Relaxed crystal structures

Ca2ZrO4 (P21/c), relaxed in r2SCAN:
{"group": "P2_1/c", "cell": {"a": 6.561, "b": 5.677, "c": 5.826, "beta": 114.55}, "sites": [["Zr", "2a", 0, 0, 0], ["Ca", "4e", 0.3053, 0.9869, 0.6977], ["O", "4e", 0.0684, 0.1953, 0.3348], ["O", "4e", 0.3333, 0.9012, 0.1129]]}

Ca4Ta2O9 (P3), relaxed in r2SCAN:
{"group": "P3", "cell": {"a": 5.586, "c": 7.353}, "sites": [["Ta", "1b", "1/3", "2/3", 0.342], ["Ta", "1c", "2/3", "1/3", 0.6779], ["Ca", "1a", 0, 0, 0.0164], ["Ca", "1a", 0, 0, 0.5614], ["Ca", "1b", "1/3", "2/3", 0.91], ["Ca", "1c", "2/3", "1/3", 0.2473], ["O", "3d", 0.4184, 0.0102, 0.4913], ["O", "3d", 0.9312, 0.6593, 0.7988], ["O", "3d", 0.6297, 0.9182, 0.1802]]}

Ca4Ta2O9 (C2), no spin, relaxed in r2SCAN:
{"group": "C2", "cell": {"a": 9.406, "b": 5.7, "c": 7.169, "beta": 91.49}, "sites": [["Ca", "2a", 0, 0, 0], ["Ca", "2b", 0, 0.0402, 0.5], ["Ca", "4c", 0.1551, 0.5268, 0.6829], ["Ta", "4c", 0.1771, 0.519, 0.1704], ["O", "2a", 0, 0.4334, 0], ["O", "4c", 0.0636, 0.7574, 0.2892], ["O", "4c", 0.1434, 0.1355, 0.7474], ["O", "4c", 0.1542, 0.3108, 0.3796], ["O", "4c", 0.2167, 0.7475, 0.9495]]}

Ca4Nb2O9 (P3), relaxed in r2SCAN:
{"group": "P3", "cell": {"a": 5.589, "c": 7.355}, "sites": [["Nb", "1b", "1/3", "2/3", 0.341], ["Nb", "1c", "2/3", "1/3", 0.6799], ["Ca", "1a", 0, 0, 0.0164], ["Ca", "1a", 0, 0, 0.5584], ["Ca", "1b", "1/3", "2/3", 0.9111], ["Ca", "1c", "2/3", "1/3", 0.2503], ["O", "3d", 0.4167, 0.0093, 0.4895], ["O", "3d", 0.9315, 0.6598, 0.7971], ["O", "3d", 0.6281, 0.9193, 0.1772]]}

Ca5Y4O11 (C2/m), relaxed in r2SCAN:
{"group": "C2/m", "cell": {"a": 11.126, "b": 3.3, "c": 15.67, "beta": 101.4}, "sites": [["Ca", "2a", 0, 0, 0], ["Ca", "4i", 0.5775, 0, 0.227], ["Ca", "4i", 0.1207, 0, 0.4496], ["Y", "4i", 0.2932, 0, 0.1034], ["Y", "4i", 0.3582, 0, 0.3492], ["O", "4i", 0.6579, 0, 0.0405], ["O", "4i", 0.9341, 0, 0.131], ["O", "4i", 0.2235, 0, 0.2261], ["O", "4i", 0.9834, 0, 0.3215], ["O", "4i", 0.7552, 0, 0.408], ["O", "2d", 0, 0.5, 0.5]]}

Ca5Lu4O11 (C2/m), relaxed in r2SCAN:
{"group": "C2/m", "cell": {"a": 11.014, "b": 3.246, "c": 15.472, "beta": 101.51}, "sites": [["Ca", "2a", 0, 0, 0], ["Ca", "4i", 0.5771, 0, 0.2268], ["Ca", "4i", 0.1204, 0, 0.4495], ["Lu", "4i", 0.2932, 0, 0.1029], ["Lu", "4i", 0.3575, 0, 0.3476], ["O", "4i", 0.6598, 0, 0.0413], ["O", "4i", 0.932, 0, 0.1308], ["O", "4i", 0.2268, 0, 0.2251], ["O", "4i", 0.9811, 0, 0.3208], ["O", "4i", 0.7557, 0, 0.4053], ["O", "2d", 0, 0.5, 0.5]]}

Ca2ZrO4 (Cmc21), relaxed in r2SCAN:
{"group": "Cmc2_1", "cell": {"a": 3.21, "b": 10.839, "c": 10.662}, "sites": [["Zr", "4a", 0, 0.1273, 0.068], ["Ca", "4a", 0, 0.8625, 0.9209], ["Ca", "4a", 0, 0.3877, 0.2527], ["O", "4a", 0, 0.5081, 0.0041], ["O", "4a", 0, 0.7493, 0.1146], ["O", "4a", 0, 0.212, 0.8899], ["O", "4a", 0, 0.0367, 0.2353]]}
